Relaxed structures from a DFT study of the reaction GeH3* → GeH2* + H* (decomposition of an adsorbed fragment; the group's H moves to a surface Si atom that is three or more bonds from its site, and its Ge atom bonds to a surface Si atom that is two bonds from its site) at the two atoms of one dimer (Si-GeH3 and Si-H) on otherwise clean Si(001)-2×1

They can include metastable forms and reference structures, such as a clean host or a free molecule. Learned potentials proposed many of the starting structures, and made any amorphous part.

A slab (GeH36Si112), relaxed in r2SCAN+rVV10 with the first 64 atoms held:
149
Lattice="15.3748 0 0 0 15.3748 0 0 0 25" pbc="T T F"
H 1.922 0.789 6
H 5.766 0.789 6
H 9.609 0.789 6
H 13.453 0.789 6
H 1.922 3.055 6
H 5.766 3.055 6
H 9.609 3.055 6
H 13.453 3.055 6
H 1.922 4.633 6
H 5.766 4.633 6
H 9.609 4.633 6
H 13.453 4.633 6
H 1.922 6.899 6
H 5.766 6.899 6
H 9.609 6.899 6
H 13.453 6.899 6
H 1.922 8.476 6
H 5.766 8.476 6
H 9.609 8.476 6
H 13.453 8.476 6
H 1.922 10.742 6
H 5.766 10.742 6
H 9.609 10.742 6
H 13.453 10.742 6
H 1.922 12.32 6
H 5.766 12.32 6
H 9.609 12.32 6
H 13.453 12.32 6
H 1.922 14.586 6
H 5.766 14.586 6
H 9.609 14.586 6
H 13.453 14.586 6
Si 1.922 1.922 6.968
Si 5.766 1.922 6.968
Si 9.609 1.922 6.968
Si 13.453 1.922 6.968
Si 1.922 5.766 6.968
Si 5.766 5.766 6.968
Si 9.609 5.766 6.968
Si 13.453 5.766 6.968
Si 1.922 9.609 6.968
Si 5.766 9.609 6.968
Si 9.609 9.609 6.968
Si 13.453 9.609 6.968
Si 1.922 13.453 6.968
Si 5.766 13.453 6.968
Si 9.609 13.453 6.968
Si 13.453 13.453 6.968
Si 0 1.922 8.327
Si 3.844 1.922 8.327
Si 7.687 1.922 8.327
Si 11.531 1.922 8.327
Si 0 5.766 8.327
Si 3.844 5.766 8.327
Si 7.687 5.766 8.327
Si 11.531 5.766 8.327
Si 0 9.609 8.327
Si 3.844 9.609 8.327
Si 7.687 9.609 8.327
Si 11.531 9.609 8.327
Si 0 13.453 8.327
Si 3.844 13.453 8.327
Si 7.687 13.453 8.327
Si 11.531 13.453 8.327
Si 3.905 0.002 9.684
Si 7.682 0.01 9.707
Si 11.561 0.009 9.716
Si 3.862 3.837 9.674
Si 7.635 3.84 9.675
Si 11.577 3.829 9.661
Si 15.331 3.839 9.671
Si 3.891 7.695 9.666
Si 7.658 7.69 9.668
Si 11.595 7.701 9.673
Si 15.357 7.691 9.681
Si 3.868 11.528 9.698
Si 7.639 11.527 9.697
Si 11.536 11.524 9.701
Si 15.309 11.53 9.682
Si 15.344 15.373 9.692
Si 1.903 3.843 10.939
Si 9.615 3.818 10.898
Si 1.949 7.692 10.939
Si 9.629 7.754 10.907
Si 1.888 11.531 10.942
Si 1.946 15.368 10.938
Si 9.62 0.021 11.042
Si 9.577 11.509 10.992
Si 5.737 3.829 11.119
Si 13.45 3.827 11.116
Si 5.769 7.714 11.104
Si 13.481 7.708 11.131
Si 13.427 11.526 11.143
Si 5.793 15.371 11.146
Si 5.753 11.519 11.16
Si 13.464 15.352 11.161
Si 9.684 5.78 12.088
Si 1.92 1.919 12.258
Si 1.942 5.767 12.261
Si 1.913 9.609 12.272
Si 9.587 9.585 12.347
Si 9.634 13.434 12.318
Si 1.917 13.452 12.273
Si 9.571 2.003 12.375
Si 13.479 1.919 12.544
Si 5.73 5.778 12.457
Si 13.518 5.759 12.485
Si 5.743 1.925 12.559
Si 5.78 9.59 12.579
Si 13.422 9.611 12.563
Si 13.423 13.43 12.579
Si 5.765 13.452 12.556
Si 7.848 5.782 13.465
Si 11.471 5.816 13.644
Si 3.72 1.807 13.803
Si 0.122 2.025 13.804
Si 0.13 5.658 13.791
Si 3.757 5.879 13.8
Si 3.735 9.499 13.797
Si 0.089 9.719 13.801
Si 11.395 9.672 13.823
Si 0.094 13.335 13.805
Si 11.401 13.324 13.847
Si 7.793 13.363 13.803
Si 3.736 13.558 13.804
Si 11.485 1.827 13.86
Si 7.714 2.025 13.91
Si 7.783 9.559 13.898
Si 2.862 3.849 14.527
Si 0.991 7.697 14.528
Si 2.857 11.527 14.54
Si 0.987 15.359 14.538
Si 8.645 0 14.598
Si 10.667 3.857 14.563
Si 10.819 7.659 14.949
Si 8.344 4.064 14.99
Si 8.423 7.494 14.954
Si 8.529 11.486 15.073
Si 10.877 15.299 15.072
Si 0.64 3.848 15.258
Si 3.216 7.689 15.259
Si 0.633 11.526 15.26
Si 10.937 11.485 15.279
Si 3.21 15.369 15.267
H 11.351 7.537 16.34
H 7.852 11.557 16.403
Ge 7.739 5.823 16.616
H 6.205 5.769 16.703
H 8.312 5.785 18.039

A slab (GeH36Si112), relaxed in r2SCAN+rVV10 with the first 64 atoms held:
149
Lattice="15.3748 0 0 0 15.3748 0 0 0 25" pbc="T T F"
H 1.922 0.789 6
H 5.766 0.789 6
H 9.609 0.789 6
H 13.453 0.789 6
H 1.922 3.055 6
H 5.766 3.055 6
H 9.609 3.055 6
H 13.453 3.055 6
H 1.922 4.633 6
H 5.766 4.633 6
H 9.609 4.633 6
H 13.453 4.633 6
H 1.922 6.899 6
H 5.766 6.899 6
H 9.609 6.899 6
H 13.453 6.899 6
H 1.922 8.476 6
H 5.766 8.476 6
H 9.609 8.476 6
H 13.453 8.476 6
H 1.922 10.742 6
H 5.766 10.742 6
H 9.609 10.742 6
H 13.453 10.742 6
H 1.922 12.32 6
H 5.766 12.32 6
H 9.609 12.32 6
H 13.453 12.32 6
H 1.922 14.586 6
H 5.766 14.586 6
H 9.609 14.586 6
H 13.453 14.586 6
Si 1.922 1.922 6.968
Si 5.766 1.922 6.968
Si 9.609 1.922 6.968
Si 13.453 1.922 6.968
Si 1.922 5.766 6.968
Si 5.766 5.766 6.968
Si 9.609 5.766 6.968
Si 13.453 5.766 6.968
Si 1.922 9.609 6.968
Si 5.766 9.609 6.968
Si 9.609 9.609 6.968
Si 13.453 9.609 6.968
Si 1.922 13.453 6.968
Si 5.766 13.453 6.968
Si 9.609 13.453 6.968
Si 13.453 13.453 6.968
Si 0 1.922 8.327
Si 3.844 1.922 8.327
Si 7.687 1.922 8.327
Si 11.531 1.922 8.327
Si 0 5.766 8.327
Si 3.844 5.766 8.327
Si 7.687 5.766 8.327
Si 11.531 5.766 8.327
Si 0 9.609 8.327
Si 3.844 9.609 8.327
Si 7.687 9.609 8.327
Si 11.531 9.609 8.327
Si 0 13.453 8.327
Si 3.844 13.453 8.327
Si 7.687 13.453 8.327
Si 11.531 13.453 8.327
Si 3.909 0.001 9.686
Si 15.348 0.002 9.689
Si 3.864 3.847 9.697
Si 7.629 3.847 9.698
Si 11.521 3.846 9.708
Si 15.302 3.845 9.684
Si 3.895 7.679 9.668
Si 7.659 7.683 9.671
Si 11.6 7.675 9.667
Si 15.361 7.684 9.68
Si 3.859 11.538 9.672
Si 7.631 11.536 9.672
Si 11.579 11.545 9.659
Si 15.328 11.537 9.671
Si 7.684 15.364 9.711
Si 11.568 15.366 9.711
Si 1.948 0.009 10.938
Si 1.883 3.845 10.94
Si 9.637 7.606 10.899
Si 1.952 7.684 10.939
Si 1.901 11.534 10.938
Si 9.615 11.549 10.889
Si 9.558 3.844 11.005
Si 9.631 15.348 11.035
Si 13.417 3.848 11.145
Si 5.771 7.657 11.111
Si 13.484 7.671 11.124
Si 5.733 11.551 11.115
Si 13.448 11.552 11.118
Si 5.795 0.015 11.154
Si 13.469 0.023 11.154
Si 5.745 3.857 11.164
Si 9.675 9.584 12.075
Si 1.912 1.926 12.273
Si 9.593 1.912 12.342
Si 1.912 5.766 12.272
Si 9.551 5.78 12.344
Si 1.939 9.611 12.26
Si 1.918 13.458 12.257
Si 5.726 9.603 12.45
Si 9.575 13.357 12.367
Si 13.514 9.618 12.483
Si 13.472 13.463 12.546
Si 5.771 1.934 12.572
Si 13.421 1.94 12.578
Si 5.789 5.782 12.588
Si 13.426 5.77 12.558
Si 5.74 13.456 12.552
Si 7.841 9.603 13.457
Si 11.459 9.586 13.631
Si 3.731 1.825 13.803
Si 0.089 2.04 13.807
Si 11.388 1.962 13.836
Si 0.088 5.66 13.803
Si 11.386 5.775 13.801
Si 3.736 5.877 13.797
Si 3.756 9.503 13.798
Si 0.127 9.719 13.79
Si 0.118 13.353 13.802
Si 3.719 13.573 13.801
Si 7.765 2.1 13.878
Si 7.784 5.748 13.919
Si 7.717 13.384 13.886
Si 11.481 13.602 13.868
Si 0.986 0.017 14.538
Si 2.849 3.854 14.542
Si 0.992 7.682 14.529
Si 2.86 11.531 14.525
Si 10.661 11.562 14.529
Si 8.624 0.061 14.588
Si 10.776 7.756 14.945
Si 8.381 7.871 14.938
Si 8.343 11.338 14.969
Si 10.713 3.885 15.054
Si 10.867 0.073 15.177
Si 3.209 0.012 15.264
Si 0.623 3.851 15.262
Si 8.288 3.903 15.348
Si 3.217 7.69 15.255
Si 0.637 11.53 15.256
H 11.329 7.858 16.328
H 11.395 3.893 16.384
Ge 7.744 9.573 16.599
H 6.212 9.649 16.701
H 8.328 9.621 18.018

A slab (GeH36Si112), relaxed in r2SCAN+rVV10 with the first 64 atoms held:
149
Lattice="15.3748 0 0 0 15.3748 0 0 0 25" pbc="T T F"
H 1.922 0.789 6
H 5.766 0.789 6
H 9.609 0.789 6
H 13.453 0.789 6
H 1.922 3.055 6
H 5.766 3.055 6
H 9.609 3.055 6
H 13.453 3.055 6
H 1.922 4.633 6
H 5.766 4.633 6
H 9.609 4.633 6
H 13.453 4.633 6
H 1.922 6.899 6
H 5.766 6.899 6
H 9.609 6.899 6
H 13.453 6.899 6
H 1.922 8.476 6
H 5.766 8.476 6
H 9.609 8.476 6
H 13.453 8.476 6
H 1.922 10.742 6
H 5.766 10.742 6
H 9.609 10.742 6
H 13.453 10.742 6
H 1.922 12.32 6
H 5.766 12.32 6
H 9.609 12.32 6
H 13.453 12.32 6
H 1.922 14.586 6
H 5.766 14.586 6
H 9.609 14.586 6
H 13.453 14.586 6
Si 1.922 1.922 6.968
Si 5.766 1.922 6.968
Si 9.609 1.922 6.968
Si 13.453 1.922 6.968
Si 1.922 5.766 6.968
Si 5.766 5.766 6.968
Si 9.609 5.766 6.968
Si 13.453 5.766 6.968
Si 1.922 9.609 6.968
Si 5.766 9.609 6.968
Si 9.609 9.609 6.968
Si 13.453 9.609 6.968
Si 1.922 13.453 6.968
Si 5.766 13.453 6.968
Si 9.609 13.453 6.968
Si 13.453 13.453 6.968
Si 0 1.922 8.327
Si 3.844 1.922 8.327
Si 7.687 1.922 8.327
Si 11.531 1.922 8.327
Si 0 5.766 8.327
Si 3.844 5.766 8.327
Si 7.687 5.766 8.327
Si 11.531 5.766 8.327
Si 0 9.609 8.327
Si 3.844 9.609 8.327
Si 7.687 9.609 8.327
Si 11.531 9.609 8.327
Si 0 13.453 8.327
Si 3.844 13.453 8.327
Si 7.687 13.453 8.327
Si 11.531 13.453 8.327
Si 15.343 -0.001 9.692
Si 3.867 3.847 9.695
Si 7.63 3.848 9.696
Si 15.307 3.843 9.683
Si 11.527 3.851 9.702
Si 3.9 7.679 9.671
Si 7.667 7.683 9.675
Si 11.607 7.675 9.666
Si 15.363 7.685 9.683
Si 3.859 11.537 9.677
Si 7.635 11.533 9.676
Si 11.574 11.545 9.665
Si 15.321 11.535 9.678
Si 3.905 15.373 9.688
Si 7.669 15.373 9.695
Si 11.566 15.367 9.705
Si 1.944 0.001 10.939
Si 1.888 3.843 10.94
Si 1.956 7.686 10.941
Si 9.65 7.656 10.901
Si 1.897 11.532 10.941
Si 9.611 11.566 10.9
Si 9.565 3.871 10.997
Si 9.61 15.352 10.998
Si 13.418 3.84 11.142
Si 5.779 7.664 11.117
Si 13.486 7.684 11.132
Si 5.737 11.545 11.118
Si 13.442 11.543 11.132
Si 5.748 3.853 11.165
Si 5.794 15.373 11.154
Si 13.462 15.369 11.157
Si 9.719 9.611 12.11
Si 1.914 1.922 12.269
Si 9.59 1.925 12.298
Si 1.916 5.764 12.267
Si 9.546 5.811 12.331
Si 1.945 9.609 12.267
Si 9.592 13.413 12.332
Si 1.912 13.455 12.266
Si 13.454 5.766 12.545
Si 5.75 9.604 12.466
Si 13.491 9.614 12.518
Si 5.761 1.921 12.564
Si 13.439 1.923 12.561
Si 5.776 5.779 12.587
Si 5.759 13.443 12.565
Si 13.428 13.446 12.573
Si 7.875 9.599 13.466
Si 11.444 9.617 13.703
Si 3.727 1.815 13.807
Si 11.41 1.821 13.827
Si 0.098 2.026 13.805
Si 7.78 2.023 13.836
Si 0.103 5.656 13.807
Si 11.419 5.826 13.792
Si 3.73 5.874 13.802
Si 3.768 9.501 13.801
Si 0.125 9.716 13.792
Si 0.098 13.341 13.804
Si 11.388 13.479 13.836
Si 3.726 13.564 13.799
Si 7.778 5.785 13.918
Si 7.753 13.332 13.89
Si 2.846 3.846 14.542
Si 0.996 7.686 14.534
Si 2.865 11.526 14.53
Si 0.983 15.37 14.539
Si 10.491 3.834 14.565
Si 8.681 15.37 14.587
Si 10.772 7.761 14.977
Si 8.374 7.874 14.974
Si 8.426 11.3 14.986
Si 10.822 11.488 14.975
Si 10.9 15.35 15.229
Si 3.207 0 15.266
Si 0.622 3.84 15.264
Si 8.284 3.869 15.253
Si 3.222 7.69 15.26
Si 0.642 11.525 15.257
H 11.334 7.789 16.36
H 11.351 11.41 16.369
H 6.113 9.616 16.586
Ge 7.65 9.597 16.589
H 8.13 9.6 18.047
